Relaxed point defects in Cu2ZnSnTeSe3 (Cm)

Each is one defect in a periodic cell, named by the atoms that it adds and removes. Nearby atoms may have rearranged, and its site needn't be the most stable one. Unless it was free, the lattice is the bulk crystal's, which may come from another functional.

Te in place of one Cu atom (Cu11Se18Sn6Te7Zn6, charge +3), loosely relaxed in r2SCAN+rVV10:
48
Lattice="8.1798 -4.0639 -5.7755 -8.205 4.0639 -5.7865 8.1924 8.1279 0.0055" pbc="T T T"
Se 4.185 4.06 -10.166
Se 8.276 7.655 -9.622
Sn 6.186 0.156 -8.638
Zn -2.093 4.058 -8.603
Sn 2.119 4.081 -8.632
Zn 6.058 4.137 -8.575
Sn 10.279 4.135 -8.605
Zn 1.951 8.133 -8.512
Sn 6.031 8.11 -8.353
Zn 2.157 0.017 -8.311
Se 5.848 -2.056 -7.227
Se 6.115 2.18 -7.054
Se -2.007 6.006 -7.085
Se 2.024 6.141 -7.077
Se 2.055 10.136 -7.064
Se 2.02 2.043 -7.011
Se 10.249 2.069 -7.045
Se -2.066 2.167 -7.008
Se 6.079 5.967 -6.932
Se 10.212 6.125 -6.936
Te 8.19 -2.855 -5.967
Cu -0.025 10.402 -5.866
Cu 12.287 1.924 -5.769
Cu 4.093 1.955 -5.807
Cu -0.024 2.21 -5.782
Cu 8.177 2.25 -5.845
Cu 0.012 5.987 -5.805
Cu -3.995 6.204 -5.789
Cu 4.005 6.156 -5.766
Cu 4.072 10.071 -5.774
Cu 4.028 -1.954 -5.691
Cu 8.144 5.978 -5.694
Te 8.116 0.048 -4.528
Te -0.108 8.149 -4.516
Se 4.24 0.016 -4.417
Te 3.993 4.039 -4.386
Te 12.204 4.034 -4.371
Te -4.238 4.073 -4.422
Se 4.113 8.111 -4.429
Te 8.085 8.17 -4.44
Se 8.278 4.042 -4.314
Se 0.093 4.105 -4.345
Sn 2.182 -0.04 -2.919
Zn 5.983 8.077 -2.878
Sn 6.204 4.069 -2.779
Zn 1.966 4.259 -2.795
Se 2.29 2.159 -1.429
Se 6.107 6.196 -1.287

Te in place of one Cu atom (Cu11Se18Sn6Te7Zn6, charge +1), loosely relaxed in r2SCAN+rVV10:
48
Lattice="8.1798 -4.0639 -5.7755 -8.205 4.0639 -5.7865 8.1924 8.1279 0.0055" pbc="T T T"
Se 4.154 4.135 -10.056
Se 8.251 7.935 -10.028
Sn 6.156 0.056 -8.588
Sn 2.054 4.074 -8.552
Zn 1.931 8.093 -8.561
Zn 1.997 0.077 -8.492
Zn 6.016 4.047 -8.462
Zn -2.222 4.086 -8.525
Sn 10.251 4.127 -8.547
Sn 6.143 8.192 -8.495
Se 5.806 -2.115 -7.162
Se 2.027 2 -6.997
Se 6.095 2.078 -6.975
Se 10.199 2.07 -6.974
Se -2.104 2.157 -6.982
Se -1.951 6.05 -7.045
Se 6.114 6.049 -7.031
Se 2.019 6.171 -7.044
Se 10.171 6.222 -7.04
Se 2.009 9.979 -7.024
Cu 4.068 6.259 -5.85
Cu 12.294 1.936 -5.794
Cu -0.029 2.134 -5.792
Cu 8.151 5.95 -5.781
Cu 4.037 10.047 -5.761
Cu -0.019 10.14 -5.762
Cu 3.927 -1.91 -5.678
Cu 4.064 1.895 -5.707
Cu 8.138 2.06 -5.704
Cu 0.039 5.924 -5.731
Cu -3.876 6.293 -5.646
Te -4.234 4.094 -4.456
Te 4.058 4.128 -4.507
Te 8.03 8.102 -4.473
Se 8.27 4.033 -4.364
Te 12.182 4.044 -4.395
Te -0.157 8.051 -4.367
Se 4.09 8.112 -4.36
Te 8.048 -0.062 -4.336
Se 4.089 -0.012 -4.287
Se 0.085 4.013 -4.302
Zn 2.021 4.384 -2.859
Sn 6.231 4.082 -2.799
Zn 5.995 8.058 -2.842
Sn 1.975 -0.062 -2.721
Se 2.762 2.381 -1.654
Se 6.148 6.167 -1.256
Te 0.464 1.499 -0.722

Te in place of one Cu atom (Cu11Se18Sn6Te7Zn6, charge +2, atomic moments summing to 0.7 μB), loosely relaxed in r2SCAN+rVV10:
48
Lattice="8.1798 -4.0639 -5.7755 -8.205 4.0639 -5.7865 8.1924 8.1279 0.0055" pbc="T T T"
Se 4.177 4.075 -10.134
Se 8.293 7.637 -9.619
Sn 6.199 0.163 -8.631
Zn -2.086 4.078 -8.585
Sn 2.105 4.096 -8.612
Zn 6.072 4.129 -8.565
Sn 10.256 4.13 -8.596
Zn 1.968 8.118 -8.543
Sn 6.075 8.129 -8.361
Zn 2.145 0.05 -8.327
Se 5.838 -2.066 -7.259
Se -2.032 6.023 -7.066
Se 2.02 6.16 -7.065
Se 2.068 10.114 -7.081
Se 2.031 2.059 -7
Se 10.221 2.064 -7.026
Se -2.069 2.18 -6.995
Se 6.135 2.181 -7.036
Se 10.227 6.142 -6.951
Se 6.081 5.983 -6.939
Te 8.168 -2.955 -6.071
Cu -0.026 10.399 -5.914
Cu 12.267 1.912 -5.776
Cu 4.107 1.956 -5.802
Cu -0.02 2.204 -5.78
Cu 8.172 2.204 -5.775
Cu -0.001 5.994 -5.799
Cu -4.022 6.233 -5.77
Cu 4.013 6.161 -5.765
Cu 4.07 10.082 -5.766
Cu 4.041 -1.945 -5.693
Cu 8.157 6.005 -5.727
Te 8.114 0.019 -4.477
Te -0.109 8.15 -4.506
Se 4.248 0.021 -4.408
Te 3.988 4.045 -4.384
Te 12.228 4.034 -4.388
Te -4.23 4.09 -4.421
Se 4.097 8.114 -4.425
Te 8.086 8.173 -4.438
Se 0.097 4.103 -4.346
Se 8.284 4.075 -4.327
Sn 2.175 -0.053 -2.926
Zn 5.978 8.054 -2.89
Sn 6.218 4.06 -2.792
Zn 1.959 4.253 -2.78
Se 2.273 2.145 -1.426
Se 6.09 6.179 -1.298

Te in place of one Zn atom (Cu12Se18Sn6Te7Zn5, charge +2), loosely relaxed in r2SCAN+rVV10:
48
Lattice="8.1798 -4.0639 -5.7755 -8.205 4.0639 -5.7865 8.1924 8.1279 0.0055" pbc="T T T"
Se 8.036 8.188 -10.461
Se 4.199 4.047 -10.102
Sn 2.129 4.154 -8.579
Sn 6.136 8.136 -8.579
Zn 1.91 8.153 -8.551
Te 1.706 -0.136 -8.525
Sn 6.174 0.051 -8.539
Zn -2.11 4.056 -8.516
Zn 6.086 4.08 -8.521
Se 6.087 -2.094 -7.107
Se 2.054 10.102 -7.068
Se 10.211 1.87 -7.035
Se -2.02 2.095 -7.029
Se 6.16 2.129 -7.009
Se -2.033 6.012 -7.018
Se 6.171 6.054 -7.04
Se 2.05 6.221 -7.033
Se 2.126 2.225 -6.832
Se 10.32 5.822 -6.764
Cu 8.175 -2.013 -5.982
Cu -4.1 6.29 -5.866
Cu -0.027 10.226 -5.882
Cu 12.255 1.866 -5.785
Cu 8.204 2.101 -5.755
Cu 0.032 6.046 -5.78
Cu 4.116 6.294 -5.829
Cu 4.111 10.06 -5.801
Cu 4.205 -1.938 -5.653
Cu 4.182 1.975 -5.685
Cu 0.018 2.166 -5.748
Cu 8.177 5.933 -5.724
Te -4.227 4.107 -4.541
Te 8.112 -0.037 -4.39
Te 12.146 4.002 -4.41
Se 0 4.106 -4.38
Te 3.998 4.157 -4.446
Te 8.117 8.117 -4.433
Te -0.077 8.163 -4.404
Se 4.226 0.017 -4.322
Se 8.221 4.004 -4.318
Se 4.193 8.153 -4.345
Sn 2.128 -0.011 -2.829
Sn 6.16 4.033 -2.783
Zn 1.926 4.062 -2.837
Sn 2.14 8.004 -2.79
Zn 6.085 8.086 -2.783
Se 2.074 2.112 -1.346
Se 6.106 6.136 -1.279

Te in place of one Zn atom (Cu12Se18Sn6Te7Zn5, charge +1, atomic moments summing to 0.7 μB), loosely relaxed in r2SCAN+rVV10:
48
Lattice="8.1798 -4.0639 -5.7755 -8.205 4.0639 -5.7865 8.1924 8.1279 0.0055" pbc="T T T"
Se -0.264 0.145 -10.501
Se 4.195 4.094 -10.079
Te 1.592 -0.642 -8.633
Sn 6.165 0.078 -8.578
Sn 6.148 8.151 -8.571
Zn -2.107 4.076 -8.488
Sn 2.139 4.142 -8.52
Zn 6.095 4.082 -8.518
Zn 1.885 8.181 -8.538
Se 6.117 -2.055 -7.14
Se 10.224 1.826 -7.047
Se -2.016 2.103 -7.022
Se 2.101 2.097 -6.992
Se 6.177 2.131 -7.016
Se -2.061 6.026 -6.979
Se 6.189 6.058 -7.031
Se 2.058 6.256 -7.025
Se 2.043 10.129 -7.039
Se 10.385 5.712 -6.658
Cu 8.188 -1.911 -5.972
Cu -0.06 10.273 -5.885
Cu 12.261 1.898 -5.785
Cu 4.129 1.951 -5.792
Cu 8.23 2.123 -5.764
Cu 0.067 2.194 -5.801
Cu 0.032 6.064 -5.78
Cu -4.112 6.316 -5.789
Cu 4.125 6.287 -5.801
Cu 4.131 10.113 -5.785
Cu 8.193 5.945 -5.716
Cu 4.309 -1.924 -5.607
Te -4.272 4.124 -4.483
Te 3.975 4.109 -4.492
Te 8.144 8.143 -4.451
Te 8.12 0.021 -4.354
Te 12.143 4.009 -4.368
Se 0.01 4.104 -4.399
Te -0.067 8.187 -4.404
Se 4.24 0.045 -4.317
Se 8.197 4.012 -4.298
Se 4.199 8.175 -4.345
Zn 1.927 4.035 -2.863
Sn 2.141 -0.001 -2.818
Sn 6.123 4.023 -2.783
Sn 2.155 7.979 -2.772
Zn 6.108 8.106 -2.8
Se 2.086 2.125 -1.332
Se 6.091 6.138 -1.308

Cu in place of one Se atom (Cu13Se17Sn6Te6Zn6, charge -1), relaxed in r2SCAN+rVV10:
48
Lattice="8.1798 -4.0639 -5.7755 -8.205 4.0639 -5.7865 8.1924 8.1279 0.0055" pbc="T T T"
Cu 0.426 0.199 -10.15
Se 4.202 3.975 -10.085
Zn 2.028 8.009 -8.693
Sn 6.568 8.21 -8.648
Zn -2.15 4.027 -8.477
Sn 2.132 4.036 -8.535
Sn 10.314 4.08 -8.505
Zn 6.1 4.068 -8.441
Zn 1.947 -0.005 -8.077
Se 2.044 10.009 -7.29
Se 6.14 -2.124 -7.056
Se 6.208 2.034 -7.091
Se 6.133 6.105 -7.071
Se 10.287 1.944 -7.02
Se -2.158 2.108 -6.971
Se -2.123 6.005 -6.978
Se 2.018 6.169 -7.05
Se 2.037 2.059 -6.839
Se 10.216 6.077 -6.816
Cu 8.266 -2.079 -6.118
Cu 0.117 10.369 -5.911
Cu 8.219 1.934 -5.788
Cu 4.216 1.968 -5.769
Cu -0.037 6.134 -5.765
Cu 4.092 6.298 -5.824
Cu 3.949 10.048 -5.782
Cu 4.172 -2.006 -5.695
Cu 12.33 1.855 -5.721
Cu -0.11 2.224 -5.696
Cu 8.074 5.872 -5.677
Cu -4.217 6.13 -5.732
Te -5.268 4.018 -4.659
Te 8.105 -0.226 -4.388
Se 4.246 -0.001 -4.388
Se 8.264 3.881 -4.364
Te 4.083 4.143 -4.45
Se 0.028 4.193 -4.357
Te 8.059 8.113 -4.444
Te -0.057 8.322 -4.391
Te 12.386 3.985 -4.338
Se 4.167 8.161 -4.318
Sn -2.323 4.043 -3.06
Sn 2.136 0.003 -2.908
Zn 1.947 4.189 -2.928
Sn 6.23 4.033 -2.756
Zn 6.068 8.127 -2.721
Se 2.118 2.205 -1.506
Se 6.181 6.154 -1.234

Cu in place of one Se atom (Cu13Se17Sn6Te6Zn6, charge -3), loosely relaxed in r2SCAN+rVV10:
48
Lattice="8.1798 -4.0639 -5.7755 -8.205 4.0639 -5.7865 8.1924 8.1279 0.0055" pbc="T T T"
Se 8.207 8.028 -10.153
Se 4.201 3.959 -10.147
Zn 6.177 4.047 -8.644
Sn 2.076 4.089 -8.65
Zn 2.02 8.132 -8.554
Zn 1.799 0.021 -8.499
Sn 6.132 0.044 -8.357
Sn 6.271 8.26 -8.286
Zn -2.187 3.601 -8.208
Se -2.053 6.075 -7.193
Se 1.783 2.052 -7.057
Se 6.119 5.881 -7.095
Se 2.337 10.158 -7.127
Se 6.097 -2.157 -7.015
Se 1.971 6.144 -7.042
Se 10.19 6.245 -7.018
Se 5.997 2.204 -6.926
Se 10.071 1.75 -6.759
Cu -0.806 1.937 -6.681
Cu -3.293 1.987 -6.564
Cu 0.188 10.201 -5.861
Cu 12.292 1.887 -5.775
Cu -1.958 3.921 -5.81
Cu -3.991 6.039 -5.777
Cu 8.135 6.052 -5.767
Cu 4.087 6.308 -5.827
Cu 8.203 -2.198 -5.742
Cu 4.014 -1.927 -5.721
Cu 3.909 1.981 -5.684
Cu -0.124 5.923 -5.696
Cu 8.009 2.093 -5.599
Se 4.407 8.444 -4.863
Te -0.177 0.182 -4.607
Te 12.288 4.019 -4.37
Te 3.859 4.193 -4.365
Te 0.124 8.105 -4.372
Te 7.904 -0.115 -4.275
Se 4.259 -0.005 -4.269
Te -4.193 3.953 -4.306
Se 8.28 4.119 -4.319
Se -0.035 4.002 -4.187
Zn 5.954 8.208 -2.974
Sn 2.063 -0.002 -2.946
Sn 6.175 4.21 -2.808
Sn 2.55 8.009 -2.676
Zn 1.933 4.047 -2.559
Se 6.187 6.323 -1.302
Se 2.072 1.976 -1.243

Cu in place of one Te atom (Cu13Se18Sn6Te5Zn6, charge +1), loosely relaxed in r2SCAN+rVV10:
48
Lattice="8.1798 -4.0639 -5.7755 -8.205 4.0639 -5.7865 8.1924 8.1279 0.0055" pbc="T T T"
Se 0.107 0.021 -10.155
Se 4.181 3.973 -10.078
Zn 2.032 0.001 -8.624
Zn -2.152 4.093 -8.572
Sn 2.081 4.067 -8.563
Sn 10.292 4.063 -8.561
Zn 6.082 4.024 -8.476
Zn 1.963 8.131 -8.525
Sn 6.212 8.146 -8.547
Se 6.107 -2.019 -7.117
Se 2.074 1.928 -7.085
Se 6.131 2.011 -7.1
Se 10.275 6.2 -7.079
Se 10.261 1.971 -7.022
Se -2.029 2.165 -7.02
Se -2.028 6.01 -7.012
Se 6.152 6.037 -7.027
Se 2.051 6.169 -7.023
Se 2.031 10.16 -7.01
Cu -4.1 6.291 -5.883
Cu 4.089 9.992 -5.886
Cu 8.121 -2.127 -5.794
Cu 4.118 -1.964 -5.782
Cu 4.118 1.958 -5.793
Cu 0.045 2.144 -5.778
Cu 8.19 2.139 -5.82
Cu 8.227 5.98 -5.784
Cu 4.11 6.288 -5.767
Cu -0.032 10.28 -5.761
Cu 12.309 1.84 -5.735
Cu 0.041 5.937 -5.723
Cu -4.321 4.087 -4.656
Se 4.185 -0.006 -4.383
Te 8.092 0.01 -4.43
Te 12.204 4.021 -4.407
Te 3.958 4.098 -4.421
Te -0.101 8.118 -4.418
Te 8.097 8.116 -4.411
Se 0.003 4.021 -4.313
Se 8.276 4.051 -4.35
Se 4.194 8.214 -4.309
Sn -2.321 4.07 -3.035
Sn 2.131 0.012 -2.836
Sn 6.189 4.068 -2.797
Zn 1.901 4.063 -2.737
Zn 6.089 8.155 -2.708
Se 2.042 2.045 -1.213
Se 6.144 6.16 -1.243

Cu in place of one Te atom (Cu13Se18Sn6Te5Zn6, charge -1), loosely relaxed in r2SCAN+rVV10:
48
Lattice="8.1798 -4.0639 -5.7755 -8.205 4.0639 -5.7865 8.1924 8.1279 0.0055" pbc="T T T"
Se 0.184 0.021 -10.129
Se 4.187 3.967 -10.09
Zn 2.196 -0.064 -8.768
Sn 5.857 0.054 -8.817
Zn -2.16 4.072 -8.552
Zn 1.933 8.097 -8.558
Sn 6.236 8.185 -8.57
Sn 2.095 4.019 -8.548
Zn 6.081 4.038 -8.456
Sn 10.295 4.072 -8.544
Se 6.143 -2.028 -7.073
Se 2.064 1.855 -7.119
Se 10.275 6.21 -7.078
Se 1.974 10.084 -7.068
Se 10.243 1.964 -7.018
Se 6.152 2.077 -7.036
Se -2.109 2.196 -6.959
Se -2.026 6.009 -7.013
Se 6.141 6.045 -7.03
Se 2.067 6.15 -7.037
Cu -4.084 6.256 -5.881
Cu 4.014 10.039 -5.86
Cu 8.171 -2.158 -5.795
Cu 4.123 -1.94 -5.79
Cu 4.091 1.964 -5.805
Cu 8.19 2.115 -5.79
Cu 0.026 2.153 -5.795
Cu 8.221 5.992 -5.782
Cu 12.29 1.869 -5.715
Cu 0.046 5.977 -5.738
Cu 4.113 6.269 -5.739
Cu -0.043 10.311 -5.746
Cu -4.329 4.062 -4.728
Se 4.177 0.005 -4.368
Te 8.101 -0.021 -4.407
Se 8.254 4.038 -4.359
Te 3.941 4.076 -4.392
Te 12.158 4.051 -4.41
Te -0.093 8.137 -4.401
Te 8.095 8.129 -4.406
Se 0.055 4.05 -4.336
Se 4.187 8.211 -4.313
Sn 2.124 -0.006 -2.805
Zn 1.885 4.061 -2.754
Sn 6.186 4.068 -2.798
Zn 6.084 8.183 -2.686
Se 2.06 2.079 -1.243
Se 6.127 6.161 -1.24

Cu in place of one Te atom (Cu13Se18Sn6Te5Zn6, charge -3), loosely relaxed in r2SCAN+rVV10:
48
Lattice="8.1798 -4.0639 -5.7755 -8.205 4.0639 -5.7865 8.1924 8.1279 0.0055" pbc="T T T"
Se 0.24 0.065 -10.083
Se 4.092 4.104 -10.027
Zn 2.645 -0.705 -9.669
Sn 5.965 0.124 -8.762
Sn 6.279 8.193 -8.553
Zn 6.038 4.036 -8.469
Sn 10.238 4.003 -8.498
Zn -2.283 4.014 -8.437
Sn 2.009 4.026 -8.44
Se 10.333 6.302 -7.319
Se 6.126 -1.969 -7.095
Se 2.024 1.872 -7.128
Se 6.119 6.055 -7.062
Se 1.89 10.044 -7.112
Se 10.215 1.921 -6.965
Se 6.117 2.116 -6.992
Se 1.965 6.216 -7.039
Se -2.228 2.086 -6.871
Se -2.242 5.468 -6.493
Cu 8.287 6.134 -5.996
Cu 4.061 -1.88 -5.87
Cu 4.003 2.034 -5.77
Cu 0.02 2.206 -5.804
Cu 4.061 6.18 -5.789
Cu -4.258 6.454 -5.821
Cu 8.086 -2.103 -5.722
Cu 12.28 1.977 -5.707
Cu 8.156 2.161 -5.732
Cu -0.105 10.372 -5.717
Cu 0.004 5.901 -5.632
Cu 3.789 10.05 -5.642
Cu -3.601 4.1 -5.107
Se 8.333 4.219 -4.558
Se 4.123 0.029 -4.352
Te 12.207 4.152 -4.398
Te -0.145 8.137 -4.419
Te 8.069 8.155 -4.435
Te 7.99 0.044 -4.31
Te 4.162 4.103 -4.289
Se 4.107 8.097 -4.308
Se 0.18 3.997 -4.191
Zn 10.085 4.048 -2.893
Sn 2.068 -0.007 -2.785
Zn 2.101 4.045 -2.749
Zn 6.045 8.219 -2.713
Sn 6.493 3.918 -2.566
Se 6.09 6.29 -1.263
Se 1.971 2.082 -1.204

Cu in place of one Sn atom (Cu13Se18Sn5Te6Zn6, charge -3), loosely relaxed in r2SCAN+rVV10:
48
Lattice="8.1798 -4.0639 -5.7755 -8.205 4.0639 -5.7865 8.1924 8.1279 0.0055" pbc="T T T"
Se 4.18 4.058 -10.127
Se 8.101 8.125 -10.066
Zn 1.788 -0.022 -8.618
Sn 6.178 -0.005 -8.597
Sn 2.103 4.069 -8.583
Sn 10.307 4.079 -8.564
Zn 2.089 8.121 -8.634
Zn -2.153 3.943 -8.492
Zn 6.05 4.187 -8.453
Cu 6.251 8.119 -8.536
Se -2.074 1.968 -7.161
Se 2.015 1.953 -7.073
Se 6.133 2.105 -7.056
Se -2.079 6.008 -7.083
Se 6.143 6.154 -7.122
Se 2.016 10.071 -7.051
Se 6.127 -2.094 -7.042
Se 10.236 1.958 -7.044
Se 2.031 6.169 -7.044
Se 10.219 6.178 -7.036
Cu -0.081 2.128 -5.873
Cu 4.073 1.922 -5.801
Cu 8.183 2.139 -5.782
Cu -0.028 5.975 -5.782
Cu 8.131 5.954 -5.818
Cu -4.107 6.19 -5.773
Cu 4.14 6.212 -5.838
Cu 4.131 10.068 -5.848
Cu 8.18 -2.192 -5.727
Cu 4.07 -1.988 -5.742
Cu 12.272 1.99 -5.72
Cu -0.005 10.315 -5.73
Se 4.181 -0.009 -4.368
Te 8.083 -0.008 -4.419
Te -4.251 4.034 -4.406
Se 0.076 4.018 -4.37
Te 3.982 4.068 -4.426
Te -0.104 8.116 -4.41
Se 4.178 8.127 -4.376
Te 8.09 8.112 -4.443
Se 8.318 4.049 -4.346
Te 12.382 4.068 -4.291
Sn 2.116 -0.022 -2.799
Zn 1.961 4.054 -2.764
Sn 6.233 4.076 -2.809
Zn 6.059 8.121 -2.761
Se 2.036 2.097 -1.264
Se 6.137 6.169 -1.237

Cu in place of one Sn atom (Cu13Se18Sn5Te6Zn6, charge -1), loosely relaxed in r2SCAN+rVV10:
48
Lattice="8.1798 -4.0639 -5.7755 -8.205 4.0639 -5.7865 8.1924 8.1279 0.0055" pbc="T T T"
Se 4.166 4.075 -10.141
Se 8.091 8.114 -10.009
Zn 2.046 8.162 -8.652
Zn 1.817 -0.018 -8.595
Sn 6.167 -0.004 -8.587
Sn 2.101 4.07 -8.584
Sn 10.291 4.066 -8.572
Zn -2.176 3.968 -8.468
Zn 6.052 4.163 -8.5
Cu 6.211 8.123 -8.506
Se -2.07 1.974 -7.147
Se 2.019 1.964 -7.058
Se 6.135 2.107 -7.056
Se -2.066 6.023 -7.073
Se 6.153 6.132 -7.141
Se 2.056 6.189 -7.074
Se 2.041 10.081 -7.05
Se 6.13 -2.108 -7.032
Se 10.238 1.958 -7.034
Se 10.236 6.159 -7.032
Cu -0.081 2.12 -5.863
Cu 4.147 6.201 -5.851
Cu 4.086 1.902 -5.784
Cu 8.176 2.103 -5.779
Cu 8.131 5.928 -5.85
Cu 0.01 5.99 -5.793
Cu -4.104 6.208 -5.787
Cu 4.141 10.069 -5.815
Cu 8.192 -2.215 -5.728
Cu 4.075 -1.985 -5.74
Cu 12.295 2.01 -5.731
Cu 0.042 10.36 -5.718
Te 8.082 8.097 -4.458
Te 8.062 -0.038 -4.402
Se 0.049 4.031 -4.377
Se 8.292 4.035 -4.374
Te -4.249 4.054 -4.415
Te 3.989 4.064 -4.446
Te -0.099 8.13 -4.435
Se 4.172 8.113 -4.372
Se 4.168 -0.025 -4.35
Te 12.375 4.062 -4.278
Sn 2.085 -0.013 -2.804
Zn 1.926 4.078 -2.776
Sn 6.228 4.079 -2.802
Zn 6.06 8.112 -2.764
Se 2.038 2.097 -1.265
Se 6.167 6.166 -1.237

Cu in place of one Sn atom (Cu13Se18Sn5Te6Zn6, charge -2, atomic moments summing to 0.8 μB), loosely relaxed in r2SCAN+rVV10:
48
Lattice="8.1798 -4.0639 -5.7755 -8.205 4.0639 -5.7865 8.1924 8.1279 0.0055" pbc="T T T"
Se 4.171 4.067 -10.139
Se 8.095 8.12 -10.026
Zn 1.81 -0.019 -8.603
Sn 6.172 -0.001 -8.591
Sn 2.103 4.069 -8.586
Sn 10.294 4.07 -8.569
Zn 2.071 8.14 -8.643
Zn -2.165 3.956 -8.476
Zn 6.053 4.167 -8.486
Cu 6.224 8.12 -8.515
Se -2.074 1.974 -7.148
Se 2.018 1.963 -7.065
Se 6.132 2.106 -7.056
Se -2.073 6.019 -7.077
Se 6.151 6.136 -7.136
Se 2.045 6.175 -7.061
Se 2.031 10.079 -7.053
Se 6.127 -2.097 -7.04
Se 10.236 1.96 -7.039
Se 10.226 6.164 -7.036
Cu -0.08 2.125 -5.866
Cu 4.081 1.914 -5.787
Cu 8.178 2.114 -5.778
Cu 8.131 5.936 -5.835
Cu -0.006 5.983 -5.789
Cu -4.108 6.199 -5.783
Cu 4.148 6.204 -5.846
Cu 4.134 10.068 -5.824
Cu 8.185 -2.209 -5.729
Cu 4.07 -1.986 -5.745
Cu 12.288 2.004 -5.73
Cu 0.025 10.351 -5.727
Te 8.079 8.106 -4.454
Se 4.173 -0.017 -4.358
Te 8.073 -0.029 -4.406
Te -4.246 4.046 -4.409
Se 0.061 4.026 -4.371
Se 8.305 4.039 -4.358
Te 3.994 4.069 -4.433
Te -0.102 8.128 -4.43
Se 4.171 8.117 -4.371
Te 12.376 4.066 -4.288
Sn 2.101 -0.018 -2.804
Zn 1.944 4.067 -2.772
Sn 6.23 4.078 -2.805
Zn 6.057 8.117 -2.762
Se 2.033 2.095 -1.266
Se 6.154 6.167 -1.237

Zn in place of one Se atom (Cu12Se17Sn6Te6Zn7, charge -2), loosely relaxed in r2SCAN+rVV10:
48
Lattice="8.1798 -4.0639 -5.7755 -8.205 4.0639 -5.7865 8.1924 8.1279 0.0055" pbc="T T T"
Se 4.164 4.025 -10.253
Se 8.198 8.084 -10.123
Zn 5.998 3.965 -8.653
Sn 2.122 4.069 -8.674
Zn 1.89 -0.055 -8.609
Zn 2.006 8.128 -8.571
Sn 6.21 -0.051 -8.52
Sn 10.208 4.04 -8.525
Sn 6.159 8.205 -8.366
Zn -2.106 3.848 -8.214
Se 6.05 5.819 -7.15
Se 2.155 1.949 -7.122
Se 6.177 2.086 -7.063
Se -2.036 6.081 -7.103
Se 2.043 6.135 -7.091
Se 2.083 10.074 -7.11
Se 6.138 -2.151 -7.023
Se 10.195 1.944 -6.97
Se 10.255 6.194 -7.017
Zn -1.992 2.088 -6.538
Cu 12.334 1.936 -5.857
Cu 8.114 6.062 -5.909
Cu -4.12 6.183 -5.929
Cu 0.01 6.039 -5.848
Cu 4.084 6.145 -5.801
Cu 0.04 10.292 -5.847
Cu 8.204 -2.14 -5.724
Cu 4.098 -1.919 -5.697
Cu 4.182 1.871 -5.737
Cu 8.16 2.148 -5.676
Cu 0.379 2.409 -5.67
Cu 3.842 10.059 -5.577
Te 7.555 8.376 -4.915
Te -0.12 8.153 -4.467
Te 3.962 4.03 -4.387
Te 12.234 4.005 -4.417
Te -4.161 4.109 -4.426
Se 8.297 4.167 -4.379
Se 4.069 8.057 -4.354
Se 4.435 -0.032 -4.282
Te 7.992 -0.028 -4.326
Se 0.127 4.221 -4.253
Sn 2.001 -0.052 -3.133
Sn 6.23 4.099 -2.838
Zn 6.014 8.191 -2.84
Zn 2.009 4.024 -2.629
Se 6.192 6.231 -1.35
Se 2.004 2.017 -1.303

Zn in place of one Se atom (Cu12Se17Sn6Te6Zn7, charge -4), relaxed in r2SCAN+rVV10:
48
Lattice="8.1798 -4.0639 -5.7755 -8.205 4.0639 -5.7865 8.1924 8.1279 0.0055" pbc="T T T"
Zn 0.447 0.021 -10.705
Se 4.384 4.037 -10.134
Zn 2.125 8.037 -8.688
Sn 2.174 4.025 -8.611
Sn 6.804 8.184 -8.553
Zn -2.174 4.023 -8.45
Sn 10.315 4.03 -8.499
Zn 6.108 4.07 -8.41
Zn 1.48 -0.002 -8.11
Se 5.996 -1.988 -7.219
Se 2.061 9.96 -7.192
Se 6.207 2.064 -7.057
Se 2.018 6.223 -7.077
Se -2.135 5.959 -6.965
Se 6.127 6.059 -7.029
Se 10.3 1.845 -6.892
Se 1.977 2.002 -6.868
Se -2.159 2.136 -6.95
Se 10.172 6.12 -6.821
Cu 8.094 -2.02 -6.185
Cu 0.011 10.174 -6.066
Cu 4.14 1.913 -5.839
Cu -0.021 6.103 -5.791
Cu 4.054 6.238 -5.797
Cu 4.109 -1.945 -5.701
Cu 8.206 1.932 -5.728
Cu 12.368 1.963 -5.687
Cu -0.124 2.25 -5.685
Cu 3.97 10.143 -5.706
Cu 8.083 5.878 -5.646
Cu -4.202 6.125 -5.647
Te 4.016 4.063 -4.471
Te 7.992 -0.243 -4.383
Se 4.28 0.028 -4.357
Te 8.019 8.137 -4.421
Se 4.218 8.155 -4.376
Te -0.15 8.269 -4.407
Se 8.345 3.899 -4.342
Te -5.039 4.047 -4.346
Te 12.519 4.078 -4.287
Se 0.242 4.187 -4.345
Sn -2.18 4.187 -3.192
Sn 2.125 -0.011 -2.858
Sn 6.214 4.014 -2.791
Zn 2.051 4.144 -2.78
Zn 6.027 8.172 -2.759
Se 2.073 2.19 -1.353
Se 6.139 6.2 -1.306

Zn in place of one Se atom (Cu12Se17Sn6Te6Zn7, charge +1, atomic moments summing to 0.8 μB), loosely relaxed in r2SCAN+rVV10:
48
Lattice="8.1798 -4.0639 -5.7755 -8.205 4.0639 -5.7865 8.1924 8.1279 0.0055" pbc="T T T"
Zn 0.385 -0.006 -10.508
Se 4.159 4.058 -10.106
Sn 6.172 0.022 -8.576
Sn 2.091 4.061 -8.57
Zn 2.015 8.084 -8.583
Sn 6.486 8.155 -8.577
Zn -2.196 4.027 -8.497
Zn 6.022 4.114 -8.48
Sn 10.278 4.059 -8.543
Zn 2.024 -0.009 -8.36
Se 6.058 -2.119 -7.063
Se 2.115 10.094 -7.12
Se 1.989 1.991 -6.986
Se 10.22 1.969 -7.005
Se -2.117 2.113 -6.99
Se 6.143 2.102 -7.028
Se -2.078 6.021 -7.039
Se 6.082 6.046 -7.001
Se 10.166 6.134 -6.971
Se 2.004 6.16 -7.041
Cu 8.193 -2.025 -6.069
Cu 0.021 10.148 -6.072
Cu 4.096 1.938 -5.79
Cu -0.034 6.082 -5.77
Cu -4.091 6.212 -5.751
Cu 4.038 6.216 -5.785
Cu 4.043 -1.969 -5.734
Cu 12.253 1.941 -5.717
Cu 8.176 2.046 -5.74
Cu -0.071 2.198 -5.743
Cu 8.099 5.912 -5.723
Cu 4.065 10.048 -5.716
Te 8.052 -0.142 -4.395
Se 4.18 0.001 -4.378
Te -4.292 4.066 -4.399
Te 3.993 4.074 -4.424
Te 8.06 8.119 -4.442
Te -0.125 8.247 -4.394
Se 8.29 3.978 -4.331
Se 0.062 4.133 -4.347
Te 12.321 4.051 -4.336
Se 4.137 8.108 -4.339
Sn 2.109 0.012 -2.864
Sn 6.205 4.036 -2.799
Zn 1.95 4.123 -2.781
Zn 6.045 8.104 -2.779
Se 2.116 2.117 -1.321
Se 6.083 6.157 -1.268
